Relaxed structures from a DFT study of a vacancy of W in free-standing monolayer 2H-WTe2

They can include metastable forms and reference structures, such as a clean host or a free molecule. Learned potentials proposed many of the starting structures, and made any amorphous part.

A slab (Te72W35, charge +1, net moment 1 μB), relaxed in HSE06:
107
Lattice="21.1208 0 0 -10.5604 18.2912 0 0 0 20" pbc="T T F"
Te -1.743 5.145 8.131
Te -7.025 14.232 8.142
Te 5.228 17.229 8.121
Te -5.265 17.265 8.14
Te 7.058 2.028 8.225
Te 10.574 2.036 8.186
Te 14.103 2.017 8.208
Te 3.545 2.061 8.186
Te 5.288 5.098 8.213
Te 8.813 5.081 8.201
Te 12.339 5.074 8.222
Te 15.868 5.074 8.208
Te 1.767 5.152 8.161
Te -3.524 8.14 8.224
Te 0.003 8.147 8.225
Te 3.53 8.147 8.197
Te 7.05 8.126 8.199
Te 10.569 8.125 8.201
Te 14.087 8.122 8.188
Te -5.284 11.181 8.2
Te -1.762 11.19 8.187
Te 1.746 11.186 8.201
Te 5.27 11.161 8.196
Te 8.79 11.167 8.212
Te 12.334 11.173 8.225
Te -3.535 14.238 8.248
Te -0.011 14.224 8.185
Te 3.505 14.215 8.224
Te 6.976 14.183 8.152
Te 10.546 14.202 8.186
Te -1.759 17.281 8.198
Te 1.749 17.277 8.221
Te 17.667 1.996 8.26
Te 8.779 17.207 8.346
Te 0.054 2.059 8.365
Te -8.917 17.359 8.49
W 3.697 0.046 10.003
W 10.544 0.027 10.001
W 12.332 3.019 10.002
W 15.855 3.043 10.002
W 5.284 3.059 10.003
W 8.838 3.051 10.002
W -1.729 3.236 10.004
W 1.888 3.207 10.006
W -3.475 6.077 10.004
W -0.014 6.08 10.005
W 3.509 6.126 10.003
W 7.056 6.103 10.002
W 10.564 6.099 10.002
W 14.115 6.107 10.003
W 5.291 9.141 10.002
W 8.804 9.134 10.002
W 12.339 9.12 10.002
W -1.762 9.183 10.003
W 1.78 9.164 10.003
W 15.812 9.152 10.003
W -7.018 12.241 10.002
W -3.52 12.163 10.002
W -0.018 12.206 10.002
W 3.515 12.167 10.001
W 7.008 12.193 10.001
W 10.553 12.194 10.001
W 8.713 15.059 9.998
W 12.365 15.085 10.001
W 1.726 15.23 10.001
W -5.354 15.291 10.002
W -1.73 15.261 10.002
W 5.291 15.266 10
W 6.876 18.173 10
W -3.54 18.253 10.002
W 3.56 18.263 10.001
Te -8.916 17.359 11.517
Te 8.786 17.214 11.642
Te 17.666 1.994 11.744
Te 0.057 2.066 11.656
Te 7.059 2.028 11.779
Te 10.574 2.036 11.817
Te 14.103 2.016 11.795
Te 3.547 2.06 11.821
Te 5.289 5.098 11.793
Te 8.813 5.081 11.803
Te 12.339 5.074 11.783
Te 15.867 5.073 11.798
Te 1.768 5.154 11.848
Te -3.524 8.14 11.783
Te 0.004 8.149 11.782
Te 3.531 8.148 11.808
Te 7.05 8.127 11.805
Te 10.569 8.125 11.803
Te 14.086 8.122 11.817
Te -5.285 11.182 11.805
Te -1.762 11.191 11.818
Te 1.747 11.187 11.803
Te 5.27 11.162 11.807
Te 8.79 11.168 11.79
Te 12.333 11.174 11.778
Te -3.535 14.238 11.756
Te -0.01 14.225 11.818
Te 3.506 14.216 11.777
Te 6.977 14.186 11.847
Te 10.544 14.203 11.813
Te -1.758 17.281 11.805
Te 1.75 17.277 11.781
Te -1.743 5.144 11.879
Te -7.026 14.233 11.862
Te 5.227 17.228 11.879
Te -5.265 17.265 11.864

A slab (Te72W35, net moment 4 μB), relaxed in HSE06:
107
Lattice="21.1208 0 0 -10.5604 18.2912 0 0 0 20" pbc="T T F"
Te -1.766 5.152 8.136
Te -6.981 14.186 8.134
Te 7.001 14.215 8.131
Te 5.253 17.247 8.133
Te 3.497 2.019 8.206
Te 7.032 2.02 8.214
Te 10.555 2.033 8.195
Te 14.079 2.021 8.215
Te 17.604 2.046 8.215
Te 1.745 5.123 8.163
Te 5.265 5.08 8.215
Te 8.793 5.077 8.204
Te 12.318 5.077 8.207
Te 15.843 5.093 8.211
Te -3.526 8.146 8.2
Te 0.001 8.143 8.224
Te 3.522 8.139 8.199
Te 7.038 8.124 8.194
Te 10.556 8.129 8.207
Te 14.076 8.127 8.19
Te -5.269 11.165 8.2
Te -1.75 11.184 8.19
Te 1.758 11.185 8.191
Te 5.28 11.172 8.206
Te 8.789 11.182 8.214
Te 12.332 11.173 8.21
Te -3.508 14.221 8.223
Te 0.005 14.221 8.191
Te 3.525 14.229 8.234
Te 10.574 14.223 8.216
Te -5.252 17.242 8.162
Te -1.751 17.272 8.198
Te 1.755 17.278 8.206
Te -0.04 2.047 8.355
Te -8.811 17.234 8.355
Te 8.904 17.333 8.483
W 10.556 0.011 9.999
W 5.259 3.036 9.998
W 8.802 3.042 9.999
W 12.308 3.039 9.999
W 15.836 3.057 9.999
W -1.829 3.235 9.999
W 1.803 3.166 9.999
W -3.495 6.118 9.998
W -0.018 6.079 9.999
W 3.489 6.114 9.999
W 7.036 6.102 9.999
W 10.553 6.093 9.999
W 14.077 6.11 9.998
W 5.288 9.136 10
W 8.785 9.139 9.999
W 12.33 9.136 9.998
W 15.827 9.138 9.997
W -1.774 9.171 9.998
W 1.778 9.17 9.999
W -7.01 12.206 9.997
W -3.505 12.17 9.998
W 0.004 12.196 9.999
W 3.514 12.171 10
W 7.02 12.232 10
W 10.565 12.185 9.998
W -8.672 15.09 9.998
W 8.699 15.085 9.999
W -5.306 15.236 9.998
W -1.731 15.246 9.999
W 1.737 15.25 10
W 5.329 15.27 10.001
W -6.92 18.27 9.998
W -3.522 18.256 9.998
W 3.543 18.255 10
W 6.856 18.284 10
Te 8.904 17.333 11.518
Te -0.04 2.048 11.646
Te -8.81 17.233 11.644
Te 3.497 2.019 11.791
Te 7.031 2.019 11.783
Te 10.554 2.033 11.804
Te 14.078 2.022 11.785
Te 17.604 2.046 11.783
Te 1.745 5.124 11.835
Te 5.265 5.08 11.783
Te 8.793 5.076 11.794
Te 12.318 5.078 11.791
Te 15.843 5.094 11.786
Te -3.526 8.146 11.796
Te 0.001 8.144 11.773
Te 3.522 8.139 11.8
Te 7.038 8.124 11.804
Te 10.557 8.129 11.79
Te 14.076 8.127 11.805
Te -5.269 11.165 11.795
Te -1.751 11.184 11.807
Te 1.758 11.185 11.808
Te 5.28 11.172 11.793
Te 8.79 11.181 11.784
Te 12.333 11.174 11.785
Te -3.508 14.221 11.773
Te 0.004 14.221 11.807
Te 3.525 14.23 11.766
Te 10.574 14.222 11.781
Te -5.252 17.241 11.834
Te -1.751 17.272 11.799
Te 1.755 17.278 11.794
Te -1.766 5.154 11.861
Te -6.981 14.185 11.861
Te 7.003 14.217 11.869
Te 5.254 17.248 11.868

A slab (Te72W35, net moment 2 μB), relaxed in HSE06:
107
Lattice="21.1208 0 0 -10.5604 18.2912 0 0 0 20" pbc="T T F"
Te 17.556 2.058 8.114
Te 1.752 5.134 8.104
Te -6.976 14.201 8.128
Te 6.991 14.207 8.105
Te -5.228 17.232 8.13
Te 3.512 2.028 8.222
Te 7.038 2.018 8.204
Te 10.556 2.033 8.2
Te 14.069 2.025 8.236
Te -1.757 5.102 8.18
Te 5.268 5.087 8.224
Te 8.796 5.079 8.214
Te 12.315 5.084 8.186
Te 15.842 5.095 8.238
Te -3.522 8.141 8.178
Te -0.007 8.129 8.244
Te 3.523 8.136 8.212
Te 7.041 8.129 8.181
Te 10.56 8.135 8.215
Te 14.078 8.132 8.199
Te -5.272 11.165 8.214
Te -1.749 11.181 8.195
Te 1.757 11.18 8.179
Te 5.276 11.173 8.213
Te 8.789 11.185 8.222
Te 12.332 11.187 8.204
Te -3.51 14.221 8.221
Te 0.003 14.216 8.196
Te 3.517 14.233 8.241
Te 10.56 14.236 8.224
Te -1.745 17.274 8.213
Te 1.749 17.271 8.178
Te 5.265 17.262 8.183
Te -0.007 1.945 8.518
Te -8.839 17.295 8.457
Te 8.875 17.324 8.51
W 10.584 0.003 10
W 17.435 0.14 10
W 5.286 3.038 10
W 8.793 3.031 10
W 15.878 3.025 10
W 12.294 3.073 10
W 19.153 3.128 10
W 1.846 3.264 10
W 0.038 6.038 10
W -3.481 6.148 10
W 3.458 6.091 10
W 7.037 6.124 10
W 10.572 6.09 10
W 14.045 6.11 10
W 5.304 9.131 10
W 8.775 9.136 10
W 15.85 9.122 10
W -1.802 9.164 10
W 1.776 9.181 10
W 12.334 9.161 10
W -7.023 12.224 10
W -3.503 12.179 10
W 0.016 12.184 10
W 3.497 12.166 10
W 10.572 12.192 10
W 7.018 12.251 10
W -8.66 15.077 10
W 8.655 15.066 10
W -1.738 15.237 10
W 5.348 15.236 10
W -5.301 15.254 10
W 1.726 15.27 10
W 3.494 18.236 10
W -6.83 18.254 10
W -3.537 18.261 10
Te -0.007 1.945 11.483
Te -8.838 17.295 11.544
Te 8.874 17.324 11.49
Te 3.512 2.028 11.778
Te 7.038 2.018 11.796
Te 10.557 2.033 11.8
Te 14.069 2.025 11.764
Te -1.757 5.102 11.819
Te 5.268 5.087 11.776
Te 8.796 5.079 11.786
Te 12.315 5.084 11.814
Te 15.842 5.095 11.761
Te -3.522 8.141 11.822
Te -0.007 8.129 11.756
Te 3.522 8.136 11.788
Te 7.041 8.129 11.819
Te 10.56 8.135 11.784
Te 14.078 8.132 11.801
Te -5.272 11.165 11.786
Te -1.749 11.181 11.805
Te 1.757 11.18 11.821
Te 5.276 11.173 11.787
Te 8.789 11.185 11.778
Te 12.332 11.187 11.796
Te -3.51 14.221 11.779
Te 0.003 14.216 11.804
Te 3.517 14.233 11.758
Te 10.559 14.236 11.776
Te -1.745 17.274 11.787
Te 1.749 17.271 11.821
Te 5.265 17.262 11.816
Te 17.556 2.058 11.885
Te 1.752 5.134 11.896
Te -6.976 14.201 11.873
Te 6.991 14.207 11.895
Te -5.228 17.232 11.871

A slab (Te72W35), relaxed in HSE06:
107
Lattice="21.1208 0 0 -10.5604 18.2912 0 0 0 20" pbc="T T F"
Te 8.555 17.133 8.044
Te 10.592 2.04 8.247
Te 14.108 2.022 8.241
Te 3.628 2.095 8.18
Te 8.843 5.106 8.231
Te 3.521 8.125 8.238
Te 7.063 8.154 8.247
Te 5.249 11.153 8.237
Te 8.805 11.207 8.241
Te 3.461 14.193 8.227
Te 6.95 14.162 8.175
Te 5.179 17.23 8.174
Te -1.764 17.278 8.238
Te 1.723 17.261 8.237
Te 17.664 1.995 8.256
Te 7.094 2.05 8.27
Te -1.707 5.018 8.256
Te 1.79 5.063 8.261
Te 5.322 5.119 8.271
Te 12.358 5.093 8.261
Te 15.88 5.066 8.274
Te -3.51 8.102 8.29
Te 0.001 8.094 8.292
Te 14.1 8.141 8.252
Te 10.589 8.156 8.261
Te -5.299 11.202 8.291
Te -1.783 11.165 8.253
Te 1.726 11.154 8.252
Te 12.327 11.22 8.275
Te -3.551 14.246 8.292
Te -0.038 14.209 8.252
Te -7.069 14.304 8.257
Te 10.559 14.3 8.256
Te -5.282 17.311 8.262
Te 0.13 1.823 8.48
Te -8.918 17.492 8.48
W 10.547 0 10.042
W 12.361 3.043 10.042
W 15.878 3.012 10.045
W 8.859 3.091 10.044
W 7.106 6.127 10.044
W 10.584 6.111 10.046
W 5.273 9.135 10.043
W 8.816 9.183 10.043
W 3.491 12.173 10.036
W 7.005 12.175 10.031
W 10.547 12.245 10.046
W 1.727 15.228 10.036
W 5.232 15.215 10
W 8.665 15.168 9.98
W 6.908 18.211 9.979
W 3.486 18.27 10.031
W 3.652 0.2 10.081
W -1.688 3.013 10.076
W 2 3.064 10.081
W 5.318 3.07 10.052
W -3.459 6.04 10.072
W 0.011 6.033 10.075
W 3.531 6.128 10.055
W 14.115 6.115 10.057
W 1.78 9.131 10.056
W 15.833 9.141 10.068
W -1.76 9.15 10.069
W 12.353 9.167 10.058
W -3.516 12.193 10.069
W -0.032 12.176 10.054
W -7.06 12.276 10.073
W -8.796 15.323 10.076
W -5.33 15.285 10.075
W -1.763 15.268 10.056
W -3.488 18.286 10.055
Te 8.796 17.272 11.563
Te 0.195 1.906 11.77
Te 17.647 1.946 11.815
Te 10.596 2.039 11.837
Te 14.105 2.009 11.837
Te 7.105 2.058 11.828
Te 15.87 5.048 11.843
Te 5.334 5.125 11.828
Te 12.349 5.084 11.836
Te -3.511 8.104 11.85
Te 0.011 8.105 11.842
Te 7.063 8.157 11.838
Te 10.577 8.153 11.836
Te 1.743 11.168 11.845
Te 5.256 11.165 11.835
Te 8.792 11.211 11.837
Te 12.306 11.22 11.843
Te -3.536 14.249 11.842
Te -0.018 14.217 11.845
Te 3.487 14.208 11.822
Te 6.962 14.192 11.829
Te 10.508 14.309 11.816
Te 5.211 17.225 11.828
Te 1.737 17.261 11.835
Te -8.813 17.509 11.77
Te -1.71 5.014 11.9
Te 1.81 5.082 11.881
Te 8.842 5.105 11.857
Te 3.534 8.135 11.865
Te 14.09 8.135 11.87
Te -5.298 11.199 11.85
Te -1.77 11.173 11.875
Te -7.073 14.304 11.9
Te -5.254 17.318 11.881
Te -1.749 17.285 11.864
Te 3.667 2.118 11.956

A slab (Te72W35, charge -1, net moment 5 μB), relaxed in HSE06:
107
Lattice="21.1208 0 0 -10.5604 18.2912 0 0 0 20" pbc="T T F"
Te 3.503 2.022 8.222
Te 7.037 2.022 8.213
Te 10.56 2.032 8.199
Te 14.083 2.022 8.213
Te 17.618 2.022 8.223
Te -1.754 5.121 8.163
Te 1.754 5.121 8.163
Te 5.27 5.083 8.211
Te 8.797 5.079 8.208
Te 12.323 5.079 8.208
Te 15.85 5.083 8.211
Te -3.522 8.139 8.203
Te 0 8.138 8.219
Te 3.522 8.138 8.203
Te 7.04 8.129 8.201
Te 10.56 8.133 8.207
Te 14.08 8.129 8.2
Te -5.273 11.172 8.201
Te -1.754 11.181 8.196
Te 1.755 11.181 8.196
Te 5.273 11.172 8.201
Te 8.793 11.185 8.213
Te 12.327 11.185 8.213
Te -7.002 14.211 8.164
Te -3.512 14.222 8.22
Te 0 14.22 8.195
Te 3.513 14.222 8.221
Te 7.003 14.211 8.165
Te 10.56 14.245 8.219
Te -5.247 17.249 8.161
Te 5.247 17.249 8.161
Te -1.751 17.271 8.202
Te 1.751 17.271 8.203
Te 0 2.021 8.311
Te -8.806 17.279 8.31
Te 8.807 17.28 8.313
W 10.56 0.005 10
W 5.276 3.047 10
W 8.806 3.042 10
W 12.315 3.042 10
W 15.845 3.047 10
W -1.791 3.166 10
W 1.791 3.165 10
W -3.499 6.112 10
W 0 6.087 10
W 3.499 6.112 10
W 7.037 6.102 10
W 10.56 6.098 10
W 14.084 6.103 10
W 5.284 9.145 10
W 8.794 9.144 10
W 12.327 9.144 10
W 15.836 9.145 10
W -1.769 9.163 10
W 1.769 9.162 10
W -7.013 12.204 10
W -3.511 12.175 10
W 0 12.195 10
W 3.511 12.175 10
W 7.014 12.204 10
W 10.56 12.201 10
W -8.718 15.155 9.999
W -5.29 15.249 10
W -1.739 15.243 10
W 1.739 15.242 10
W 5.29 15.25 10
W 8.718 15.156 10
W -6.92 18.259 9.999
W -3.518 18.262 10
W 3.518 18.262 10
W 6.92 18.259 10.001
Te 0 2.021 11.69
Te -8.807 17.28 11.687
Te 8.806 17.28 11.69
Te 3.503 2.022 11.777
Te 7.037 2.022 11.786
Te 10.56 2.032 11.801
Te 14.083 2.022 11.787
Te 17.617 2.022 11.778
Te -1.755 5.122 11.837
Te 1.754 5.121 11.837
Te 5.27 5.083 11.789
Te 8.797 5.079 11.792
Te 12.323 5.079 11.791
Te 15.85 5.083 11.789
Te -3.522 8.139 11.796
Te 0 8.138 11.781
Te 3.521 8.138 11.797
Te 7.04 8.129 11.799
Te 10.56 8.133 11.793
Te 14.08 8.129 11.799
Te -5.273 11.172 11.799
Te -1.755 11.181 11.804
Te 1.755 11.181 11.804
Te 5.273 11.172 11.799
Te 8.793 11.185 11.787
Te 12.328 11.185 11.787
Te -7.003 14.211 11.835
Te -3.513 14.222 11.779
Te 0 14.22 11.804
Te 3.513 14.222 11.78
Te 7.003 14.211 11.836
Te 10.561 14.245 11.78
Te -5.247 17.249 11.838
Te 5.246 17.249 11.839
Te -1.751 17.271 11.798
Te 1.751 17.271 11.797

A slab (Te72W35, charge -1, net moment 1 μB), relaxed in HSE06:
107
Lattice="21.1208 0 0 -10.5604 18.2912 0 0 0 20" pbc="T T F"
Te 3.611 2.093 8.13
Te -1.715 5.084 8.148
Te 7.082 2.043 8.226
Te 10.592 2.034 8.199
Te 14.122 2.012 8.201
Te 1.79 5.111 8.192
Te 5.313 5.113 8.218
Te 8.835 5.093 8.19
Te 12.358 5.076 8.221
Te 15.888 5.055 8.208
Te -3.51 8.12 8.225
Te 0.01 8.129 8.218
Te 3.53 8.143 8.185
Te 7.059 8.145 8.208
Te 10.583 8.139 8.205
Te 14.101 8.126 8.192
Te -5.291 11.196 8.208
Te -1.772 11.182 8.188
Te 1.74 11.175 8.205
Te 5.259 11.162 8.193
Te 8.801 11.191 8.204
Te 12.33 11.194 8.215
Te -3.545 14.248 8.229
Te -0.024 14.22 8.196
Te 3.484 14.204 8.202
Te 6.97 14.177 8.181
Te -7.066 14.279 8.17
Te 10.541 14.254 8.203
Te 5.209 17.224 8.157
Te 8.694 17.163 8.193
Te -5.296 17.304 8.189
Te -1.765 17.28 8.187
Te 1.737 17.264 8.211
Te 17.699 1.956 8.274
Te 0.139 1.954 8.351
Te -8.935 17.46 8.389
W 10.539 0.004 9.998
W 3.62 0.166 10
W 12.361 3.023 9.999
W 15.875 3.025 9.999
W -1.644 3.138 10.001
W 1.971 3.113 10.001
W 5.3 3.067 9.999
W 8.856 3.076 9.998
W -3.459 6.057 10
W -0.005 6.079 10
W 3.532 6.146 9.999
W 7.092 6.113 9.999
W 10.579 6.104 9.998
W 14.132 6.104 9.999
W 1.783 9.146 9.999
W 5.274 9.144 9.998
W 12.351 9.142 9.998
W -1.751 9.169 9.999
W 8.821 9.162 9.998
W 15.83 9.153 9.998
W -3.519 12.188 9.998
W -0.03 12.193 9.998
W 3.504 12.177 9.998
W 7.002 12.165 9.998
W 10.561 12.216 9.997
W -7.041 12.253 9.997
W 8.713 15.127 9.995
W -8.797 15.247 9.998
W 1.729 15.221 9.998
W 5.233 15.23 9.997
W -5.339 15.278 9.998
W -1.755 15.267 9.998
W 6.941 18.127 9.998
W -3.508 18.27 9.998
W 3.512 18.266 9.998
Te -8.933 17.457 11.612
Te 0.143 1.959 11.655
Te 17.698 1.954 11.725
Te 7.083 2.043 11.771
Te 10.592 2.034 11.798
Te 14.121 2.011 11.796
Te 1.791 5.113 11.809
Te 5.314 5.113 11.78
Te 8.835 5.093 11.806
Te 12.358 5.076 11.776
Te 15.887 5.055 11.79
Te -3.51 8.121 11.774
Te 0.01 8.13 11.781
Te 3.53 8.144 11.813
Te 7.06 8.145 11.788
Te 10.583 8.139 11.791
Te 14.1 8.127 11.805
Te -5.291 11.197 11.788
Te -1.772 11.183 11.809
Te 1.74 11.176 11.792
Te 5.259 11.162 11.803
Te 8.802 11.191 11.79
Te 12.33 11.195 11.78
Te -3.545 14.248 11.767
Te -0.024 14.221 11.801
Te 3.485 14.204 11.794
Te 6.971 14.179 11.812
Te -7.066 14.279 11.826
Te 10.54 14.254 11.789
Te 5.209 17.224 11.839
Te 8.702 17.168 11.79
Te -5.295 17.303 11.808
Te -1.764 17.28 11.809
Te 1.737 17.263 11.785
Te 3.612 2.093 11.87
Te -1.715 5.084 11.853

A slab (Te72W35, charge -2, net moment 4 μB), relaxed in HSE06:
107
Lattice="21.1208 0 0 -10.5604 18.2912 0 0 0 20" pbc="T T F"
Te -1.749 5.162 8.142
Te 1.749 5.164 8.138
Te 10.56 14.191 8.126
Te -5.24 17.245 8.123
Te 5.241 17.245 8.127
Te 7.027 2.02 8.211
Te 10.561 2.03 8.191
Te 14.095 2.019 8.218
Te 5.254 5.075 8.204
Te 8.791 5.072 8.222
Te 12.331 5.071 8.22
Te 15.867 5.073 8.207
Te -3.525 8.148 8.213
Te 3.525 8.15 8.215
Te 7.036 8.125 8.207
Te 10.561 8.119 8.191
Te 14.086 8.123 8.211
Te 0 8.158 8.215
Te -5.274 11.178 8.18
Te -1.756 11.192 8.204
Te 1.757 11.192 8.202
Te 5.274 11.18 8.181
Te 8.793 11.173 8.227
Te 12.327 11.172 8.221
Te -7.035 14.233 8.222
Te -3.515 14.218 8.213
Te 0.001 14.227 8.186
Te 3.516 14.219 8.22
Te 7.034 14.234 8.22
Te -1.757 17.272 8.219
Te 1.759 17.272 8.217
Te 3.466 1.99 8.278
Te 17.655 1.989 8.28
Te 0.001 2.064 8.329
Te -8.843 17.277 8.321
Te 8.843 17.277 8.331
W 10.563 0.019 10.001
W 8.808 3.022 10
W 12.31 3.026 10.002
W 5.281 3.052 10
W 15.843 3.052 10.004
W -1.761 3.258 10.005
W 1.761 3.261 10.003
W -3.495 6.114 10.004
W 0.001 6.119 10.004
W 3.495 6.113 10.002
W 7.011 6.095 10
W 10.563 6.104 10
W 14.108 6.09 10.002
W 8.809 9.117 9.999
W 12.309 9.121 9.998
W -5.285 9.172 10
W -1.764 9.172 10.002
W 1.762 9.174 10.002
W 5.29 9.173 10
W -6.998 12.174 9.996
W -3.529 12.176 9.998
W 0.002 12.216 10
W 3.528 12.172 10
W 6.994 12.181 9.999
W 10.564 12.227 9.996
W 8.873 15.118 9.997
W 12.243 15.124 9.996
W -1.739 15.224 9.999
W 1.736 15.229 10
W -5.25 15.29 9.997
W 5.256 15.291 10.001
W -6.917 18.15 9.998
W 6.915 18.152 10.003
W -3.55 18.263 9.999
W 3.548 18.257 10.002
Te 3.467 1.987 11.723
Te 17.655 1.987 11.73
Te 0.002 2.066 11.681
Te -8.847 17.277 11.669
Te 8.843 17.274 11.672
Te 7.026 2.019 11.789
Te 10.56 2.03 11.812
Te 14.093 2.019 11.788
Te 5.256 5.075 11.797
Te 8.791 5.072 11.779
Te 12.33 5.072 11.783
Te 15.865 5.075 11.8
Te 7.037 8.126 11.793
Te 10.561 8.121 11.807
Te 14.084 8.126 11.79
Te -3.526 8.151 11.791
Te 0 8.16 11.789
Te 3.527 8.151 11.788
Te -5.276 11.181 11.816
Te -1.757 11.194 11.796
Te 1.757 11.193 11.8
Te 5.276 11.18 11.819
Te 8.795 11.175 11.769
Te 12.327 11.174 11.773
Te -7.036 14.234 11.769
Te -3.516 14.219 11.782
Te -0.001 14.228 11.814
Te 3.516 14.219 11.781
Te 7.037 14.234 11.778
Te -1.759 17.271 11.779
Te 1.758 17.271 11.785
Te -1.749 5.165 11.867
Te 1.75 5.165 11.867
Te 10.562 14.191 11.866
Te -5.242 17.244 11.872
Te 5.241 17.243 11.877

A slab (Te72W35, charge -2, net moment 2 μB), relaxed in HSE06:
107
Lattice="21.1208 0 0 -10.5604 18.2912 0 0 0 20" pbc="T T F"
Te 3.61 2.086 8.124
Te -1.718 5.083 8.137
Te -7.021 14.264 8.123
Te 7.081 2.041 8.227
Te 10.591 2.036 8.213
Te 14.113 2.011 8.202
Te 1.781 5.096 8.194
Te 5.309 5.112 8.23
Te 8.832 5.098 8.191
Te 12.353 5.083 8.22
Te 15.881 5.061 8.223
Te -3.511 8.119 8.22
Te 0.007 8.124 8.229
Te 3.524 8.137 8.181
Te 7.057 8.15 8.209
Te 14.094 8.135 8.189
Te 10.579 8.154 8.224
Te -5.29 11.194 8.226
Te -1.771 11.175 8.184
Te 1.736 11.169 8.203
Te 5.251 11.158 8.211
Te 8.795 11.208 8.2
Te 12.324 11.219 8.219
Te -3.528 14.242 8.228
Te -0.021 14.213 8.205
Te 3.476 14.202 8.204
Te 6.943 14.166 8.153
Te 5.198 17.22 8.172
Te 8.677 17.185 8.212
Te -5.273 17.289 8.199
Te -1.756 17.278 8.183
Te 1.732 17.261 8.207
Te 17.684 1.97 8.269
Te 10.541 14.319 8.28
Te 0.12 1.926 8.387
Te -8.89 17.446 8.414
W 3.654 0.166 9.999
W 12.364 3.035 10.002
W 15.864 3.021 10.002
W 1.977 3.105 9.999
W 5.296 3.056 10
W 8.846 3.083 10.001
W -1.681 3.16 10
W -3.448 6.067 10.001
W -0.014 6.064 10
W 3.515 6.147 10
W 7.096 6.121 10.001
W 10.576 6.101 10.002
W 14.114 6.121 10.002
W 1.788 9.146 10.001
W 5.264 9.126 10.001
W 15.83 9.136 10.001
W -1.762 9.17 10.001
W 8.804 9.185 10.002
W 12.362 9.164 10.001
W -3.501 12.187 10
W -0.031 12.177 10.001
W 3.483 12.178 10.001
W 7.002 12.176 10.002
W 10.547 12.209 10.002
W -7.041 12.281 10
W -8.654 15.237 10
W -5.328 15.245 10
W 1.728 15.225 10.002
W 5.231 15.2 10.003
W 8.591 15.163 10.004
W -1.751 15.27 10.001
W 6.906 18.165 10.004
W -3.486 18.267 10
W -0.02 18.283 10.001
W 3.484 18.267 10.002
Te 0.12 1.922 11.611
Te -8.891 17.447 11.584
Te 17.685 1.972 11.735
Te 10.543 14.319 11.724
Te 7.08 2.041 11.774
Te 10.59 2.035 11.79
Te 14.113 2.012 11.803
Te 1.781 5.095 11.806
Te 5.308 5.112 11.771
Te 8.832 5.097 11.811
Te 12.353 5.083 11.784
Te 15.882 5.062 11.78
Te -3.511 8.119 11.782
Te 0.007 8.123 11.772
Te 3.523 8.136 11.82
Te 7.057 8.149 11.794
Te 14.094 8.136 11.813
Te 10.579 8.154 11.779
Te -5.29 11.194 11.775
Te -1.771 11.175 11.817
Te 1.735 11.169 11.799
Te 5.25 11.157 11.792
Te 8.796 11.208 11.804
Te 12.325 11.22 11.783
Te -3.528 14.242 11.772
Te -0.022 14.213 11.797
Te 3.475 14.201 11.8
Te 5.197 17.22 11.835
Te 8.672 17.182 11.804
Te -5.273 17.289 11.8
Te -1.757 17.277 11.818
Te 1.731 17.26 11.796
Te 3.609 2.086 11.875
Te -1.717 5.083 11.864
Te 6.943 14.165 11.853
Te -7.02 14.264 11.877

A slab (Te72W35, charge +2, net moment 2 μB), relaxed in rev-vdW-DF2:
107
Lattice="21.2486 0 0 -10.6243 18.4018 0 0 0 20" pbc="T T F"
Te 3.552 2.055 8.141
Te -1.758 5.171 8.08
Te 1.757 5.159 8.108
Te -7.048 14.302 8.114
Te 7.036 14.301 8.11
Te 10.622 14.299 8.14
Te 5.266 17.339 8.082
Te -5.284 17.356 8.114
Te 7.088 2.037 8.204
Te 10.624 2.048 8.161
Te 14.165 2.033 8.198
Te 17.72 2.038 8.178
Te 5.306 5.118 8.202
Te 8.853 5.113 8.181
Te 12.395 5.112 8.191
Te 15.946 5.117 8.2
Te -3.549 8.182 8.197
Te 0.004 8.182 8.22
Te 3.55 8.182 8.184
Te 7.087 8.177 8.164
Te 10.624 8.179 8.181
Te 14.163 8.178 8.16
Te -5.311 11.242 8.179
Te 1.763 11.25 8.166
Te 5.314 11.237 8.183
Te 8.846 11.248 8.201
Te 12.405 11.246 8.205
Te -1.763 11.251 8.162
Te -3.542 14.313 8.224
Te -0.001 14.303 8.163
Te 3.54 14.307 8.219
Te -1.767 17.381 8.179
Te 1.763 17.384 8.197
Te -0.004 2.018 8.468
Te -8.916 17.417 8.478
Te 8.877 17.398 8.468
W 10.611 0.028 10
W 3.749 0.055 10
W 5.284 3.051 10
W 8.878 3.066 10
W 12.38 3.052 10
W 15.956 3.053 10
W 1.931 3.243 10
W -1.894 3.294 10
W -3.479 6.107 10
W -0.014 6.062 10
W 3.488 6.128 10
W 10.618 6.138 10
W 7.088 6.152 10
W 14.171 6.156 10
W -1.788 9.233 10
W 1.8 9.227 10
W 5.334 9.188 10
W 8.842 9.188 10
W 12.409 9.18 10
W 15.905 9.198 10
W -3.531 12.228 10
W 3.533 12.23 10
W -7.057 12.313 10
W -0.003 12.269 10
W 7.062 12.315 10
W 10.624 12.302 10
W 8.786 15.111 10
W 12.449 15.129 10
W -1.731 15.346 10
W 1.735 15.333 10
W -5.374 15.372 10
W 5.365 15.382 10
W -3.567 18.359 10
W 3.594 18.363 10
W 6.827 18.395 10
Te -0.004 2.018 11.531
Te -8.916 17.417 11.522
Te 8.877 17.399 11.532
Te 7.088 2.037 11.796
Te 10.624 2.048 11.84
Te 14.166 2.033 11.802
Te 17.72 2.038 11.822
Te 5.306 5.118 11.799
Te 8.853 5.113 11.82
Te 12.395 5.112 11.809
Te 15.947 5.116 11.801
Te -3.549 8.182 11.804
Te 0.004 8.182 11.78
Te 3.55 8.182 11.817
Te 7.087 8.177 11.836
Te 10.624 8.18 11.82
Te 14.163 8.178 11.84
Te -5.311 11.242 11.821
Te 1.763 11.25 11.834
Te 5.314 11.237 11.817
Te 8.846 11.249 11.799
Te 12.405 11.246 11.795
Te -1.763 11.251 11.839
Te -3.542 14.313 11.776
Te -0.001 14.303 11.838
Te 3.54 14.307 11.781
Te -1.767 17.381 11.822
Te 1.763 17.384 11.804
Te 3.551 2.055 11.859
Te -1.758 5.171 11.92
Te 1.757 5.159 11.892
Te -7.048 14.302 11.886
Te 7.036 14.301 11.89
Te 10.622 14.299 11.861
Te 5.266 17.34 11.918
Te -5.284 17.356 11.887
